Relaxed structures from a DFT study of an O vacancy near the interface of amorphous Al2O3 on amorphous In3GaZn2O8

They can include metastable forms and reference structures, such as a clean host or a free molecule. Learned potentials proposed many of the starting structures, and made any amorphous part.

A periodic cell (Al52Ga10In30O157Zn20, charge +2), relaxed in r2SCAN:
269
Lattice="11 0 0 0 11 0 0 0 26.1985" pbc="T T T"
O 7.51 9.448 0.24
O 0.34 10.133 0.195
In 8.3 3.485 0.305
In 2.516 3.768 0.573
O 5.575 7.103 0.608
Zn 3.543 0.388 0.742
Zn 6.864 0.193 0.817
Ga 5.722 5.215 1.041
O 9.229 5.176 0.982
In 3.495 7.437 1.057
In 9.364 9.145 1.1
O 5.951 3.173 1.162
O 1.343 7.777 1.191
O 3.841 5.202 1.408
In 0.066 6.091 1.389
Zn 0.027 2.544 1.542
O 9.178 2.245 1.72
O 3.251 9.71 1.673
O 3.279 2.081 1.894
Zn 1.319 9.747 1.936
O 1.04 4.03 2.269
O 9.337 7.522 2.435
O 5.801 0.09 2.459
O 0.832 0.859 2.497
O 8.767 10.56 2.568
Zn 8.418 5.721 2.654
In 5.284 2.122 2.798
O 6.487 5.596 2.782
O 3.972 7.28 3.124
Ga 10.287 0.207 3.366
Ga 2.295 1.592 3.417
Zn 4.106 5.199 3.391
Zn 8.825 2.764 3.521
In 4.299 9.534 3.457
O 0.48 6.545 3.589
O 0.129 9.507 3.584
O 7.121 1.987 3.923
O 9.397 4.533 3.995
Zn 2.244 7.15 4.052
Ga 10.111 7.773 4.129
In 7.239 10.7 4.148
O 3.514 0.433 4.232
O 4.644 3.525 4.263
In 0.616 4.479 4.294
O 6.085 8.945 4.281
O 9.976 1.478 4.614
In 6.389 6.902 4.551
O 1.735 2.607 4.85
O 2.642 5.372 4.823
O 2.805 8.776 4.977
O 8.493 7.168 5.07
Zn 1.069 9.587 5.292
In 6.308 2.896 5.614
O 6.803 5.012 5.694
O 8.644 10.148 5.762
O 6.229 0.523 5.905
O 10.826 8.149 5.908
Zn 4.224 0.524 6.011
In 8.924 5.054 6.022
In 3.187 3.865 6.072
O 0.06 4.861 6.28
O 5.208 6.987 6.352
In 9.143 1.04 6.492
Zn 1.152 1.612 6.465
O 4.551 2.362 6.712
O 8.151 2.977 6.707
In 3.69 8.208 6.761
O 1.333 10.66 6.834
Zn 0.372 6.585 7.014
In 8.846 8.396 6.956
Zn 5.861 5.464 7.345
O 4.248 10.096 7.459
O 10.644 1.806 7.597
O 2.078 2.94 7.622
O 9.342 6.438 7.654
In 6.438 10.663 7.783
O 1.873 7.764 7.854
O 4.222 4.726 8.142
O 7.159 8.776 8.241
Ga 0.93 9.482 8.161
O 8.18 0.712 8.388
In 3.863 2.592 8.704
O 10.217 9.102 8.744
In 7.968 2.868 8.811
O 6.902 4.748 8.921
In 0.406 2.986 9.079
O 5.385 0.914 9.188
Zn 8.692 5.671 9.298
In 3.819 10.488 9.544
O 9.583 3.956 9.66
Zn 2.276 7.545 9.832
O 1.822 9.648 9.815
O 2.754 1.238 9.937
In 4.997 5.091 10.11
In 8.981 0.119 10.301
In 6.769 8.382 10.296
O 4.587 8.757 10.33
O 1.823 3.721 10.363
Ga 10.272 8.123 10.387
O 10.607 1.398 10.46
O 8.644 7.229 10.49
O 0.607 6.914 10.64
O 4.598 3.131 10.661
Zn 1.129 0.287 10.76
O 7.81 2.012 10.756
O 3.278 6.266 10.912
Zn 5.935 1.676 10.962
O 7.265 10.266 11.007
O 6.125 6.469 11.154
Ga 2.876 2.595 11.497
O 10.181 9.613 11.536
In 9.297 2.974 11.814
In 1.485 5.278 11.804
In 4.501 7.49 12.122
Zn 7.996 6.338 12.173
O 2.037 1.049 12.37
O 10.894 4.017 12.417
O 7.973 4.502 12.573
O 5.302 1.141 12.712
Zn 6.253 10.472 12.713
O 2.896 3.943 12.778
O 6.127 8.555 12.77
O 9.96 1.409 13.3
Ga 9.951 9.035 13.293
O 8.702 7.659 13.433
Ga 0.768 1.425 13.645
O 0.633 8.397 13.746
O 3.421 7.824 13.821
In 2.37 9.591 13.783
O 0.992 5.658 14.012
Al 10.977 4.245 14.143
Ga 5.864 2.05 14.2
O 5.659 3.892 14.177
Al 7.521 4.209 14.252
Zn 3.788 4.354 14.354
O 7.671 2.416 14.492
In 7.124 8.435 14.61
O 0.928 2.886 14.731
O 6.577 10.488 14.678
O 1.225 10.994 14.71
O 9.46 9.942 14.844
Al 0.725 7.088 14.928
O 9.435 4.539 14.95
In 9.096 1.065 15.238
O 7.259 5.737 15.294
O 4.025 5.823 15.759
O 10.191 7.248 15.834
O 3.055 9.439 15.772
O 5.235 1.55 15.921
Al 8.956 5.961 15.93
Al 3.641 7.697 15.854
O 5.589 7.705 15.937
O 3.017 3.558 16.237
O 1.933 6.946 16.167
Al 6.188 0.066 16.285
Al 5.737 5.863 16.338
Al 9.764 8.96 16.323
Al 1.802 10.549 16.397
Al 1.186 2.665 16.505
Al 2.361 5.231 16.644
O 8.072 8.449 16.624
O 10.36 2.092 16.689
O 7.844 0.392 16.854
O 2.046 1.193 16.92
Al 4.522 2.861 16.944
O 0.641 4.347 17.024
O 0.264 9.72 16.999
O 5.704 4.199 17.165
Al 9.72 3.569 17.442
O 5.492 9.86 17.37
O 8.845 5.148 17.487
Al 6.522 8.283 17.497
O 3.838 7.787 17.844
O 7.984 2.887 17.858
O 6.586 6.414 17.943
Al 7.22 4.477 18.101
O 2.564 10.282 18.234
Al 4.08 9.442 18.342
Al 7.884 1.236 18.397
O 2.537 5.347 18.401
O 4.179 2.062 18.457
Al 2.507 1.175 18.748
Al 0.801 9.635 18.738
O 1.389 2.615 18.831
Al 2.699 6.995 18.937
Al 1.108 4.415 19.075
O 6.431 0.605 19.198
O 10.138 3.514 19.219
O 1.305 8.009 19.181
O 6.796 8.563 19.248
O 10.129 9.114 19.333
O 9.297 0.912 19.415
O 0.009 5.761 19.483
O 0.766 0.246 19.587
Al 10.853 1.885 19.575
Al 7.185 6.828 19.684
O 7.463 4.77 19.861
Al 10.636 7.453 19.939
Al 5.033 1.56 19.961
Al 9.401 5.059 20.015
O 8.893 6.828 20.045
O 4.502 9.397 20.137
Al 6.348 10.008 20.317
Al 9.442 10.378 20.306
O 3.329 0.905 20.411
O 3.428 6.807 20.523
O 5.874 2.863 20.936
O 1.842 4.341 20.87
O 5.907 6.422 20.866
O 7.935 10.222 21.108
O 0.399 1.944 21.306
Al 6.084 4.671 21.296
Al 4.798 7.795 21.281
O 5.524 0.383 21.423
Al 0.907 0.228 21.503
Al 3.749 10.494 21.506
Al 2.938 5.526 21.619
O 2.029 9.854 21.559
O 9.747 4.69 21.726
O 0.119 7.444 21.652
O 10.372 10.433 21.778
O 6.137 8.795 21.967
Al 1.383 3.127 22.071
O 4.344 4.592 22.187
Al 6.409 1.724 22.258
Al 1.675 8.181 22.401
Al 0.14 5.782 22.56
O 3.609 8.314 22.57
O 8.104 2.154 22.684
Al 7.542 9.511 22.672
O 7.136 4.792 22.804
O 1.919 6.351 22.785
Al 8.693 3.884 22.896
O 2.766 2.413 22.963
O 0.695 4.1 23.302
O 3.925 10.911 23.334
O 0.973 0.445 23.458
Al 4.117 3.418 23.5
O 8.974 8.861 23.496
Al 10.433 9.992 23.465
O 7.01 10.982 23.65
O 5.556 2.383 23.68
Al 2.61 0.9 23.892
O 0.727 8.815 23.885
O 10.132 5.955 24.005
O 4.999 6.417 24.068
Al 8.325 1.225 24.229
Al 6.537 5.71 24.224
Al 4.102 7.868 24.189
Al 5.351 10.746 24.375
O 9.262 3.513 24.545
Al 9.283 7.37 24.485
O 9.771 0.295 24.584
O 7.567 7.05 24.831
O 5.341 9.044 24.824
Al 10.948 4.138 24.882
O 3.981 3.401 25.278
O 2.784 8.028 25.338
Al 0.453 0.729 25.351
O 2.276 0.785 25.576
Al 5.653 2.593 25.594
O 6.55 4.543 25.561
Al 1 8.45 25.647
O 7.417 1.748 25.658
O 5.145 0.748 25.834
O 0.339 2.486 25.793
Al 6.53 8.152 25.801
O 10.236 7.823 25.896
O 1.024 5.059 25.973

A periodic cell (Al52Ga10In30O157Zn20), relaxed in r2SCAN:
269
Lattice="11 0 0 0 11 0 0 0 26.1985" pbc="T T T"
O 7.526 9.437 0.238
O 0.351 10.122 0.197
In 8.31 3.483 0.302
In 2.524 3.771 0.571
O 5.596 7.095 0.617
Zn 3.547 0.395 0.752
Zn 6.894 0.183 0.851
Ga 5.729 5.203 1.049
O 9.23 5.183 0.985
In 3.515 7.448 1.076
In 9.382 9.149 1.104
O 5.937 3.157 1.163
O 1.359 7.77 1.193
O 3.845 5.212 1.403
In 0.075 6.084 1.399
Zn 0.031 2.551 1.549
O 9.179 2.264 1.73
O 3.253 9.72 1.691
O 3.263 2.094 1.885
Zn 1.321 9.748 1.946
O 1.03 4.053 2.268
O 9.332 7.531 2.434
O 5.804 0.101 2.466
O 0.827 0.875 2.506
O 8.758 10.585 2.547
Zn 8.41 5.736 2.658
In 5.268 2.125 2.817
O 6.482 5.598 2.785
O 3.975 7.298 3.139
Ga 10.273 0.222 3.378
Ga 2.285 1.624 3.425
Zn 4.104 5.215 3.392
Zn 8.817 2.79 3.532
In 4.29 9.56 3.489
O 0.483 6.571 3.585
O 0.119 9.522 3.563
O 7.11 2.013 3.927
O 9.386 4.561 4
Zn 2.245 7.181 4.093
Ga 10.093 7.779 4.133
O 3.545 0.492 4.219
In 7.236 10.732 4.174
O 4.643 3.55 4.252
In 0.61 4.506 4.304
O 6.089 8.969 4.278
O 9.963 1.508 4.609
In 6.36 6.923 4.568
O 1.732 2.651 4.845
O 2.636 5.393 4.799
O 2.805 8.815 5
O 8.465 7.192 5.059
Zn 1.047 9.594 5.293
In 6.301 2.941 5.622
O 6.776 5.06 5.708
O 8.684 10.191 5.718
O 6.24 0.561 5.932
O 10.793 8.172 5.886
Zn 4.227 0.599 6.018
In 8.909 5.09 6.037
In 3.189 3.952 6.112
O 0.047 4.931 6.268
O 5.147 7.016 6.347
In 9.139 1.077 6.508
Zn 1.141 1.683 6.481
O 4.547 2.433 6.713
O 8.141 3.027 6.7
In 3.683 8.285 6.837
O 1.216 10.726 6.795
In 8.811 8.447 6.957
Zn 0.342 6.641 7.051
Zn 5.85 5.53 7.384
O 4.199 10.205 7.445
O 10.615 1.935 7.576
O 2.06 3.018 7.607
O 9.314 6.482 7.652
O 1.814 7.849 7.83
In 6.397 10.73 7.851
O 4.184 4.797 8.133
O 7.124 8.827 8.208
Ga 0.863 9.57 8.157
O 8.165 0.771 8.387
In 3.839 2.667 8.72
O 10.148 9.157 8.718
In 7.948 2.929 8.819
O 6.868 4.802 8.931
In 0.402 3.028 9.115
O 5.35 1.02 9.197
Zn 8.657 5.718 9.31
In 3.768 10.571 9.57
O 9.566 4.012 9.659
O 2.671 1.297 9.814
Zn 2.181 7.679 9.843
O 1.745 9.726 9.789
O 4.569 8.768 10.077
In 4.859 5.233 10.152
In 8.936 0.168 10.337
O 1.819 3.877 10.321
In 6.692 8.425 10.305
O 10.571 1.428 10.441
Ga 10.177 8.181 10.376
O 8.556 7.279 10.47
O 0.5 6.961 10.581
O 4.55 3.229 10.67
Zn 1.15 0.386 10.795
O 7.787 2.082 10.763
O 3.189 6.424 10.887
O 7.17 10.354 10.936
Zn 5.903 1.776 10.976
O 6.008 6.556 11.2
Ga 2.833 2.833 11.545
O 10.098 9.635 11.551
In 9.297 3.01 11.825
In 1.422 5.419 11.823
In 4.267 7.825 12.132
Zn 7.849 6.386 12.156
O 1.979 1.358 12.29
O 10.957 3.954 12.411
O 8.025 4.559 12.606
O 5.316 1.243 12.724
O 6.099 8.634 12.689
Zn 6.196 10.545 12.722
O 2.929 4.197 12.77
O 9.952 1.448 13.315
Ga 9.969 9.008 13.313
O 8.659 7.667 13.425
In 2.459 9.578 13.431
Ga 0.78 1.46 13.658
O 0.643 8.389 13.781
O 0.854 5.713 13.949
Zn 4.054 5.074 14.009
O 3.726 7.024 13.966
Al 10.989 4.228 14.14
Ga 5.804 2.182 14.208
O 5.691 4.023 14.176
Al 7.567 4.235 14.279
O 7.637 2.443 14.515
O 1.296 10.952 14.545
In 7.06 8.404 14.57
O 6.557 10.447 14.669
O 0.933 2.896 14.781
O 9.463 9.951 14.839
O 9.462 4.488 15.004
Al 0.745 7.092 14.958
In 9.085 1.073 15.229
O 7.312 5.702 15.382
O 3.005 9.229 15.55
Al 3.663 7.524 15.787
O 5.226 1.552 15.895
O 10.197 7.223 15.864
Al 9.002 5.917 15.99
O 5.627 7.634 15.964
O 4.082 5.682 16.057
O 1.945 6.788 16.176
Al 1.817 10.428 16.185
Al 6.17 0.057 16.251
Al 9.757 8.939 16.288
O 2.947 3.433 16.428
Al 5.794 5.792 16.435
Al 1.239 2.594 16.544
O 8.078 8.454 16.62
O 10.376 2.012 16.718
Al 2.436 5.121 16.708
O 7.819 0.383 16.834
O 2.017 1.037 16.87
O 0.301 9.643 16.926
Al 4.519 2.832 16.957
O 0.599 4.267 17.114
O 5.773 4.101 17.243
Al 9.801 3.53 17.449
O 5.497 9.84 17.358
Al 6.545 8.261 17.481
O 8.895 5.105 17.559
O 8.062 2.834 17.9
O 3.864 7.731 17.864
O 6.634 6.371 17.99
Al 7.281 4.395 18.145
O 2.605 10.185 18.203
Al 4.114 9.373 18.343
Al 7.915 1.18 18.389
O 4.21 1.935 18.435
O 2.525 5.283 18.469
Al 2.53 1.058 18.678
Al 0.838 9.57 18.651
O 1.424 2.515 18.805
Al 2.714 6.943 18.93
Al 1.089 4.338 19.065
O 6.474 0.557 19.23
O 1.317 7.956 19.174
O 6.818 8.539 19.245
O 10.193 3.454 19.26
O 10.149 9.057 19.288
O 9.326 0.838 19.408
Al 10.888 1.805 19.54
O 0.024 5.711 19.524
O 0.794 0.155 19.557
Al 7.208 6.807 19.688
O 7.495 4.701 19.906
Al 10.659 7.411 19.93
Al 5.041 1.495 19.952
Al 9.419 5.013 20.019
O 8.908 6.79 20.07
O 4.537 9.347 20.154
Al 6.38 9.971 20.317
Al 9.471 10.304 20.287
O 3.337 0.833 20.407
O 3.437 6.771 20.533
O 5.865 2.818 20.936
O 1.847 4.271 20.879
O 5.926 6.383 20.866
O 7.968 10.168 21.117
O 0.433 1.863 21.285
Al 6.103 4.631 21.288
Al 4.815 7.751 21.282
Al 0.946 0.153 21.439
O 5.542 0.336 21.44
Al 3.775 10.444 21.506
Al 2.941 5.469 21.598
O 2.063 9.795 21.577
O 9.751 4.656 21.743
O 0.137 7.41 21.652
O 10.412 10.367 21.756
O 6.164 8.739 21.988
Al 1.385 3.062 22.069
O 4.355 4.556 22.19
Al 6.409 1.694 22.254
Al 1.696 8.126 22.401
Al 0.152 5.739 22.543
O 3.631 8.26 22.583
O 8.104 2.116 22.698
Al 7.568 9.468 22.679
O 7.139 4.752 22.813
O 1.931 6.294 22.778
Al 8.694 3.845 22.898
O 2.773 2.362 22.97
O 0.697 4.043 23.299
O 3.937 10.864 23.343
O 0.973 0.388 23.469
Al 4.121 3.38 23.498
O 9.009 8.843 23.504
Al 10.48 9.98 23.455
O 5.562 2.345 23.686
O 7.024 10.935 23.666
Al 2.611 0.845 23.886
O 0.749 8.771 23.89
O 10.175 5.939 24.011
O 5.016 6.381 24.095
Al 8.317 1.175 24.237
Al 6.558 5.685 24.228
Al 4.123 7.834 24.202
Al 5.363 10.715 24.387
Al 9.317 7.351 24.485
O 9.779 0.274 24.583
O 9.265 3.518 24.551
O 7.593 7.031 24.825
O 5.356 9.014 24.836
Al 10.954 4.133 24.875
O 3.992 3.386 25.276
O 2.806 8.011 25.349
Al 0.459 0.716 25.354
O 2.283 0.769 25.574
Al 5.656 2.564 25.602
O 6.569 4.529 25.573
O 7.427 1.729 25.667
Al 1.017 8.43 25.653
O 5.153 0.724 25.841
O 0.337 2.471 25.797
Al 6.556 8.131 25.805
O 10.252 7.809 25.907
O 1.032 5.048 25.968

A periodic cell (Al52Ga10In30O157Zn20), relaxed in r2SCAN:
269
Lattice="11 0 0 0 11 0 0 0 26.1985" pbc="T T T"
O 0.338 10.065 0.214
O 7.544 9.469 0.251
In 8.247 3.511 0.395
In 2.564 3.743 0.644
O 5.552 7.16 0.629
Zn 6.929 0.233 0.803
Zn 3.599 0.337 0.773
O 9.237 5.174 1.012
Ga 5.741 5.269 1.046
O 5.981 3.189 1.149
In 3.475 7.451 1.1
In 9.398 9.101 1.089
O 1.321 7.729 1.163
O 3.863 5.215 1.419
In 0.099 6.024 1.426
Zn 0.056 2.421 1.623
O 9.188 2.235 1.71
O 3.282 9.669 1.736
O 3.303 2.036 1.911
Zn 1.347 9.71 1.962
O 1.051 3.973 2.276
O 5.863 0.109 2.432
O 9.453 7.488 2.425
O 0.877 0.792 2.561
O 8.872 10.511 2.585
Zn 8.477 5.715 2.72
In 5.346 2.119 2.795
O 6.543 5.627 2.753
O 3.948 7.259 3.161
Zn 4.141 5.186 3.422
Ga 10.349 0.094 3.507
Ga 2.35 1.545 3.471
Zn 8.882 2.731 3.533
O 0.576 6.507 3.621
O 0.264 9.441 3.649
In 4.3 9.45 3.565
O 7.176 1.971 3.936
O 9.459 4.503 4.024
Ga 10.206 7.736 4.138
In 7.289 10.699 4.149
O 4.728 3.523 4.207
O 6.172 8.922 4.207
O 3.558 0.366 4.262
In 0.667 4.43 4.324
Zn 2.317 7.119 4.274
O 10.055 1.5 4.604
In 6.451 6.885 4.562
O 2.675 5.291 4.829
O 1.79 2.572 4.896
O 8.561 7.136 5.037
O 2.954 8.706 5.212
Zn 1.195 9.493 5.398
In 6.338 2.879 5.631
O 8.845 10.16 5.608
O 6.883 4.99 5.677
O 10.864 8.102 5.919
Zn 4.333 0.519 6.018
O 6.362 0.497 5.967
In 8.985 4.984 6.078
In 3.167 3.898 6.204
O 0.133 4.847 6.314
O 5.203 6.924 6.261
In 9.197 1.055 6.48
Zn 1.224 1.587 6.549
O 4.535 2.377 6.618
O 8.151 2.951 6.765
In 8.89 8.406 6.883
O 1.25 10.652 6.897
Zn 0.407 6.569 7.08
In 3.893 8.205 7.095
Zn 5.904 5.477 7.316
O 10.654 1.984 7.529
O 4.342 10.257 7.522
O 9.387 6.422 7.674
O 2.151 2.856 7.751
O 1.818 7.757 7.881
In 6.485 10.739 7.958
O 4.202 4.734 8.061
O 7.209 8.735 8.091
Ga 0.969 9.467 8.246
O 8.392 0.546 8.375
In 4.024 2.552 8.715
O 10.214 9.161 8.802
O 5.964 1.683 8.901
In 7.783 2.756 8.875
O 6.845 4.818 8.926
In 0.408 3.023 9.123
O 4.404 8.04 9.239
Zn 8.653 5.592 9.265
O 9.451 3.835 9.717
In 3.962 10.127 9.659
Zn 2.307 7.509 9.835
O 3.263 1.032 9.937
O 1.869 9.625 9.886
In 4.869 5.192 10.038
In 6.54 8.211 10.05
In 9.335 0.07 10.147
O 6.012 10.268 10.175
Ga 10.159 8.052 10.349
O 10.919 1.329 10.384
O 1.846 3.799 10.4
O 8.507 7.197 10.424
O 0.536 6.906 10.603
Zn 1.564 0.439 10.736
O 4.636 3.238 10.704
Zn 5.985 1.382 10.902
O 7.981 1.621 10.864
O 3.232 6.316 11.039
O 6.053 6.444 11.226
O 9.867 9.522 11.507
Ga 3.026 2.871 11.604
In 9.24 2.916 11.863
In 1.401 5.353 11.858
Zn 7.946 6.32 12.138
O 2.132 1.421 12.323
O 10.843 3.999 12.42
In 4.503 7.202 12.462
O 7.974 4.494 12.617
O 5.964 8.67 12.634
O 5.263 1.228 12.68
O 2.952 4.221 12.854
Zn 5.059 10.356 13.051
O 10.02 1.412 13.292
Ga 9.934 8.995 13.295
O 8.609 7.657 13.415
In 2.531 9.527 13.528
Ga 0.845 1.464 13.601
O 0.631 8.423 13.724
O 0.84 5.701 13.989
O 3.316 7.402 14.043
Al 10.935 4.234 14.149
Ga 5.875 2.049 14.182
O 5.668 3.9 14.241
Al 7.519 4.197 14.299
Zn 3.824 4.47 14.449
O 7.685 2.396 14.462
In 7.065 8.557 14.514
O 1.257 10.967 14.557
O 0.935 2.914 14.736
O 6.263 10.47 14.677
O 9.364 9.937 14.802
Al 0.762 7.129 14.928
O 9.428 4.483 15.052
In 9.145 1.077 15.205
O 7.267 5.7 15.349
O 2.993 9.348 15.7
O 10.179 7.268 15.807
O 5.229 1.588 15.922
Al 3.588 7.626 15.873
O 5.592 7.688 15.908
O 4.027 5.766 15.967
Al 8.954 5.979 15.957
O 1.875 6.864 16.245
Al 1.77 10.52 16.212
Al 6.115 0.081 16.304
O 2.995 3.524 16.287
Al 9.729 8.965 16.282
Al 5.756 5.864 16.393
Al 1.211 2.633 16.494
O 8.044 8.47 16.585
O 10.378 2.063 16.683
Al 2.345 5.188 16.72
O 7.807 0.398 16.781
O 2.038 1.128 16.872
O 0.245 9.725 16.928
Al 4.531 2.875 16.96
O 0.631 4.309 17.048
O 5.73 4.183 17.222
Al 9.772 3.592 17.381
O 5.462 9.854 17.39
O 8.878 5.178 17.539
Al 6.513 8.291 17.465
O 8.034 2.893 17.813
O 3.829 7.756 17.867
O 6.599 6.429 17.954
Al 7.255 4.46 18.11
O 2.566 10.263 18.237
Al 7.9 1.237 18.334
Al 4.057 9.411 18.348
O 4.187 2.038 18.451
O 2.525 5.302 18.471
Al 2.523 1.132 18.703
Al 0.808 9.632 18.662
O 1.413 2.576 18.812
Al 2.678 6.97 18.952
Al 1.078 4.376 19.094
O 6.447 0.629 19.158
O 10.18 3.506 19.184
O 1.298 8.013 19.162
O 6.801 8.576 19.228
O 10.123 9.107 19.277
O 9.302 0.902 19.365
Al 10.864 1.864 19.539
O 0.014 5.769 19.455
O 0.75 0.214 19.567
Al 7.184 6.846 19.678
O 7.473 4.761 19.865
Al 10.636 7.458 19.912
Al 5.05 1.574 19.966
Al 9.406 5.058 19.954
O 8.893 6.831 20.038
O 4.507 9.386 20.142
Al 6.354 10.025 20.277
Al 9.456 10.373 20.264
O 3.324 0.909 20.405
O 3.395 6.809 20.555
O 1.806 4.329 20.91
O 5.901 6.425 20.858
O 5.885 2.866 20.963
O 7.943 10.235 21.067
O 0.409 1.918 21.283
Al 6.11 4.67 21.308
Al 4.794 7.797 21.294
O 5.544 0.397 21.384
Al 0.923 0.203 21.463
Al 3.766 10.512 21.48
O 9.806 4.653 21.636
Al 2.911 5.518 21.645
O 0.121 7.448 21.629
O 2.052 9.842 21.556
O 10.379 10.421 21.748
O 6.137 8.81 21.972
Al 1.344 3.108 22.095
O 4.334 4.6 22.206
Al 6.476 1.71 22.293
Al 1.671 8.169 22.394
Al 0.081 5.77 22.528
O 3.595 8.281 22.591
O 8.14 2.295 22.687
Al 7.529 9.587 22.653
O 7.153 4.867 22.823
O 1.856 6.318 22.812
O 2.738 2.423 23.007
Al 8.786 4.09 22.972
O 0.611 4.058 23.339
O 3.955 10.924 23.296
O 0.986 0.428 23.444
Al 10.418 10.004 23.44
Al 4.115 3.417 23.511
O 8.944 8.905 23.479
O 7.008 0.091 23.574
O 5.56 2.401 23.684
O 9.796 5.895 23.782
Al 2.624 0.868 23.883
O 0.711 8.812 23.869
O 4.963 6.429 24.102
Al 6.516 5.761 24.235
Al 4.104 7.901 24.216
Al 8.499 1.484 24.255
Al 5.384 10.796 24.348
Al 9.211 7.384 24.427
O 9.801 0.32 24.58
O 9.311 3.36 24.6
O 7.515 7.113 24.847
O 5.347 9.094 24.824
Al 0.039 3.856 24.969
O 3.984 3.393 25.297
Al 0.505 0.607 25.366
O 2.78 8.042 25.352
O 2.326 0.624 25.563
Al 5.66 2.585 25.59
O 6.57 4.601 25.574
Al 0.986 8.407 25.63
O 7.432 1.78 25.656
O 5.162 0.761 25.828
O 10.229 7.768 25.811
Al 6.514 8.21 25.831
O 0.431 2.333 25.862
O 1 4.952 25.974
